Relaxed structures: Fm-3m Au(111) on P21/c MoO2(100)

4 cells of Au(111) on 1 of MoO2(100), with [1-21] along [010]; the film is strained by −3.1% and −3.4% in the plane and +4.3% along its normal. The learned potential PET-MAD placed the film on the substrate, for up to three pairs of terminations. DFT then relaxed up to 6 Å on each side of the interface, with the rest of the substrate held and the rest of the film rigid, and the same atoms of each slab alone.

The strained slab of Fm-3m Au(111) alone (Au20), relaxed in r2SCAN+rVV10:
20
Lattice="4.8651 0 0 0 5.6361 0 0 0 24" pbc="T T F"
Au 3.545 0.749 7.052
Au 1.112 2.158 7.052
Au 3.545 3.567 7.052
Au 1.112 4.976 7.052
Au 0.321 0.748 9.566
Au 2.753 2.157 9.566
Au 0.321 3.566 9.566
Au 2.753 4.975 9.566
Au 1.98 0.747 12.001
Au 4.413 2.156 12.001
Au 1.98 3.565 12.001
Au 4.413 4.974 12.001
Au 3.604 0.741 14.487
Au 1.171 2.15 14.487
Au 3.604 3.559 14.487
Au 1.171 4.968 14.487
Au 0.363 0.742 17.035
Au 2.795 2.151 17.035
Au 0.363 3.56 17.035
Au 2.795 4.969 17.035
